Relaxed point defects in PbCd2S3 (P-3m1)

Each is one defect in a periodic cell, named by the atoms that it adds and removes. Nearby atoms may have rearranged, and its site needn't be the most stable one. Unless it was free, the lattice is the bulk crystal's, which may come from another functional.

Pb in place of one S atom (Cd18Pb10S26, charge -1, atomic moments summing to 0.6 μB), loosely relaxed in r2SCAN+rVV10:
54
Lattice="-11.8495 0 0 -5.9247 -10.2619 0 -5.9247 3.4206 9.7294" pbc="T T T"
S -13.816 -7.997 1.826
S -9.912 -7.996 1.825
S -11.853 -4.556 1.793
S -15.674 -4.474 1.777
S -8.03 -4.478 1.778
S -13.83 -1.179 1.79
S -9.884 -1.164 1.795
S -5.933 -1.139 1.798
Pb -17.791 -7.92 2.094
Cd -13.833 -5.71 3.309
Cd -9.874 -5.712 3.309
Cd -5.925 -5.44 3.314
Cd -15.786 -2.269 3.309
Cd -11.855 -2.278 3.311
Cd -7.925 -2.271 3.307
Cd -5.932 1.148 3.321
Cd -13.992 1.017 3.435
Cd -9.717 1.019 3.449
S -11.852 -6.795 4.816
S -5.924 -3.413 4.845
S -13.826 -3.425 4.862
S -9.878 -3.428 4.856
S -7.852 -0.056 4.861
S -3.994 -0.053 4.861
S -15.698 -6.858 4.961
S -7.997 -6.849 4.96
S -11.842 -0.103 4.955
Cd -17.774 -7.994 6.357
Cd -13.811 -7.968 6.411
Cd -9.885 -7.964 6.408
Cd -15.789 -4.576 6.397
Cd -11.85 -4.576 6.356
Cd -7.916 -4.577 6.398
Cd -13.831 -1.166 6.418
Cd -9.869 -1.17 6.42
Cd -5.927 -1.139 6.479
S -5.922 1.176 7.782
S -17.774 -5.719 7.891
S -13.81 -5.672 7.921
S -9.896 -5.673 7.923
S -15.834 -2.296 7.861
S -11.854 -2.304 7.909
S -7.872 -2.301 7.852
S -13.798 1.122 7.912
S -9.901 1.123 7.915
Pb -19.759 -6.838 9.718
Pb -15.798 -6.839 9.72
Pb -11.856 -6.786 9.704
Pb -17.782 -3.422 9.722
Pb -13.786 -3.404 9.651
Pb -9.927 -3.402 9.663
Pb -15.817 0.019 9.71
Pb -11.852 0.004 9.721
Pb -7.887 0.015 9.708
